Relaxed crystal structures

CeTaN3 (R3c), relaxed in r2SCAN:
{"group": "R3c", "cell": {"a": 5.652, "c": 13.945}, "sites": [["Ce", "6a", 0, 0, 0], ["Ta", "6a", 0, 0, 0.2365], ["N", "18b", 0.0792, 0.3441, 0.3036]]}

LiAl2TaN4 (I-4), relaxed in r2SCAN:
{"group": "I-4", "cell": {"a": 4.533, "c": 8.895}, "sites": [["Ta", "2a", 0, 0, 0], ["Al", "2b", 0, 0, 0.5], ["Al", "2c", 0, 0.5, 0.25], ["Li", "2d", 0, 0.5, 0.75], ["N", "8g", 0.2347, 0.2725, 0.1193]]}

Zn2AlTaN4 (I-4), relaxed in r2SCAN:
{"group": "I-4", "cell": {"a": 4.588, "c": 9.092}, "sites": [["Ta", "2a", 0, 0, 0], ["Zn", "2b", 0, 0, 0.5], ["Al", "2c", 0, 0.5, 0.25], ["Zn", "2d", 0, 0.5, 0.75], ["N", "8g", 0.2245, 0.2564, 0.1272]]}
